Relaxed structures from a DFT study of these cases:
- a layer of atomic O on the Ni-terminated δ-Ni2Si(100) surface; axes b < a < c, 9.6 O atoms/nm²
- subsurface interstitial O under the Ni-terminated δ-Ni2Si(100) surface; axes b < a < c
- inward diffusion of O at the Ni-terminated δ-Ni2Si(100) surface; axes b < a < c
- outward diffusion of O at the Ni-terminated δ-Ni2Si(100) surface; axes b < a < c
- the transition state for diffusion of O into the Ni-terminated δ-Ni2Si(100) surface; axes b < a < c

They can include metastable forms, forms that only their symmetry keeps from distorting, and reference structures, such as a clean host or a free molecule. Many lattices were held, and may come from another functional. Learned potentials proposed many of the starting structures, and made any amorphous part.

A slab (40 Ni, 5 O and 20 Si atoms), relaxed in rev-vdW-DF2 with the first 24 atoms held:
65
Lattice="7.9554 0 0 -3.4654 6.5672 0 0 0 25.6" pbc="T T F"
Ni 0.833 1.489 5.5
Ni -0.9 4.773 5.5
Ni 3.056 2.662 6.145
Ni 1.323 5.945 6.145
Si 6.811 0.446 6.372
Si 5.078 3.729 6.372
Si 2.833 0.446 6.732
Si 1.101 3.729 6.732
Ni -0.922 2.662 6.958
Ni -2.655 5.945 6.958
Ni 4.811 1.489 7.603
Ni 3.078 4.773 7.603
Ni 1.412 1.794 8.006
Ni -0.321 5.078 8.006
Ni 7.145 0.622 8.652
Ni 5.412 3.905 8.652
Si 3.39 2.838 8.878
Si 1.657 6.122 8.878
Si -0.588 2.838 9.238
Si -2.321 6.122 9.238
Ni 3.167 0.622 9.464
Ni 1.434 3.905 9.464
Ni 5.39 1.794 10.109
Ni 3.657 5.078 10.109
Ni 0.827 1.488 10.53
Ni -0.894 4.775 10.524
Ni 3.058 2.662 11.145
Ni 1.328 5.945 11.142
Si 6.812 0.449 11.407
Si 5.087 3.732 11.354
Si 2.837 0.445 11.755
Si 1.104 3.727 11.751
Ni -0.911 2.665 11.999
Ni -2.646 5.953 11.988
Ni 4.807 1.479 12.591
Ni 3.067 4.773 12.596
Ni 1.393 1.786 13.025
Ni -0.325 5.062 13.022
Ni 5.421 3.916 13.587
Ni 7.129 0.618 13.685
Si 3.386 2.846 13.901
Si 1.675 6.125 13.919
Si -0.636 2.812 14.312
Si -2.372 6.109 14.291
Ni 3.155 0.608 14.444
Ni 1.398 3.895 14.491
Ni 5.283 1.858 15.06
Ni 3.643 4.97 15.071
Ni 0.949 1.548 15.534
Ni -0.81 4.841 15.564
Ni 3.077 2.699 16.11
Ni 1.359 5.935 16.107
Ni -0.93 2.647 16.627
Si 2.77 0.363 16.726
Si 5.093 3.751 16.673
Ni -2.696 5.965 16.652
Si 1.028 3.706 16.846
Si 7.268 0.61 17.624
O 2.228 6.521 17.744
O 3.267 1.386 17.904
Ni 3.259 4.806 17.853
Ni 5.05 1.745 18.229
O 4.716 3.626 18.331
O 1.636 3.885 18.325
O -1.02 1.951 18.549

A slab (40 Ni, 5 O and 20 Si atoms), relaxed in rev-vdW-DF2 with the first 24 atoms held:
65
Lattice="7.9554 0 0 -3.4654 6.5672 0 0 0 25.6" pbc="T T F"
Ni 0.833 1.489 5.5
Ni -0.9 4.773 5.5
Ni 3.056 2.662 6.145
Ni 1.323 5.945 6.145
Si 6.811 0.446 6.372
Si 5.078 3.729 6.372
Si 2.833 0.446 6.732
Si 1.101 3.729 6.732
Ni -0.922 2.662 6.958
Ni -2.655 5.945 6.958
Ni 4.811 1.489 7.603
Ni 3.078 4.773 7.603
Ni 1.412 1.794 8.006
Ni -0.321 5.078 8.006
Ni 7.145 0.622 8.652
Ni 5.412 3.905 8.652
Si 3.39 2.838 8.878
Si 1.657 6.122 8.878
Si -0.588 2.838 9.238
Si -2.321 6.122 9.238
Ni 3.167 0.622 9.464
Ni 1.434 3.905 9.464
Ni 5.39 1.794 10.109
Ni 3.657 5.078 10.109
Ni 0.819 1.486 10.539
Ni -0.907 4.767 10.54
Ni 1.318 5.938 11.119
Ni 3.054 2.662 11.16
Si 6.805 0.444 11.405
Si 5.076 3.728 11.374
Si 2.828 0.432 11.738
Si 1.091 3.727 11.751
Ni -0.921 2.667 12.019
Ni -2.652 5.945 12.008
Ni 4.805 1.43 12.586
Ni 3.033 4.805 12.594
Ni 1.417 1.777 13.03
Ni -0.288 5.094 13.053
Ni 5.43 3.914 13.615
Ni 7.145 0.623 13.669
Si 3.391 2.824 13.825
Si 1.687 6.135 14.049
Si -0.609 2.824 14.324
Si -2.343 6.126 14.308
Ni 1.436 3.902 14.512
Ni 3.154 0.593 14.571
Ni 5.299 1.782 15.012
Ni 3.681 5.004 15.022
Ni 0.973 1.569 15.526
Ni -0.827 4.828 15.598
Ni 3.101 2.732 16.045
Ni 1.344 5.953 16.275
Si 5.099 3.811 16.535
Ni -1.037 2.524 16.624
Ni -2.691 6.093 16.714
Si 0.92 3.625 16.82
Si 2.756 0.507 16.934
Ni 4.761 1.767 17.554
Si 7.006 0.427 17.662
O 2.452 5.779 17.917
O 4.913 4.602 18.028
Ni 3.138 4.023 18.174
O 3.311 0.922 18.408
O 1.429 3.426 18.352
O 6.54 1.778 18.456

A slab (40 Ni, 5 O and 20 Si atoms), relaxed in rev-vdW-DF2 with the first 24 atoms held:
65
Lattice="7.9554 0 0 -3.4654 6.5672 0 0 0 25.6" pbc="T T F"
Ni 0.833 1.489 5.5
Ni -0.9 4.773 5.5
Ni 3.056 2.662 6.145
Ni 1.323 5.945 6.145
Si 6.811 0.446 6.372
Si 5.078 3.729 6.372
Si 2.833 0.446 6.732
Si 1.101 3.729 6.732
Ni -0.922 2.662 6.958
Ni -2.655 5.945 6.958
Ni 4.811 1.489 7.603
Ni 3.078 4.773 7.603
Ni 1.412 1.794 8.006
Ni -0.321 5.078 8.006
Ni 7.145 0.622 8.652
Ni 5.412 3.905 8.652
Si 3.39 2.838 8.878
Si 1.657 6.122 8.878
Si -0.588 2.838 9.238
Si -2.321 6.122 9.238
Ni 3.167 0.622 9.464
Ni 1.434 3.905 9.464
Ni 5.39 1.794 10.109
Ni 3.657 5.078 10.109
Ni 0.834 1.498 10.534
Ni -0.888 4.773 10.536
Ni 3.064 2.665 11.15
Ni 1.331 5.948 11.144
Si 6.817 0.453 11.377
Si 5.088 3.732 11.36
Si 2.841 0.447 11.731
Si 1.107 3.734 11.769
Ni -0.91 2.672 12
Ni -2.641 5.953 11.974
Ni 4.802 1.478 12.615
Ni 3.074 4.779 12.59
Ni 1.437 1.772 13.036
Ni -0.325 5.11 13.049
Ni 7.14 0.623 13.628
Ni 5.418 3.908 13.606
Si 3.4 2.825 13.898
Si 1.657 6.133 13.92
Si -0.625 2.83 14.302
Si -2.32 6.118 14.261
Ni 1.404 3.893 14.468
Ni 3.162 0.601 14.647
Ni 3.631 5.023 15.026
Ni 5.368 1.811 15.119
Ni 0.877 1.55 15.493
Ni -0.751 4.808 15.562
Ni 3.009 2.75 16.08
Ni 1.51 5.934 16.136
Si 5.115 3.738 16.628
Ni -2.661 5.949 16.566
Ni -0.877 2.716 16.721
Si 6.853 0.452 16.828
Si 2.694 0.373 17.043
Si 1.052 3.765 16.986
Ni 3.245 4.813 17.539
O 0.661 6.498 17.807
O 2.742 1.845 17.851
O 6.45 1.428 18.136
Ni 4.57 1.721 18.138
O 4.764 3.607 18.274
O 1.705 4.163 18.413
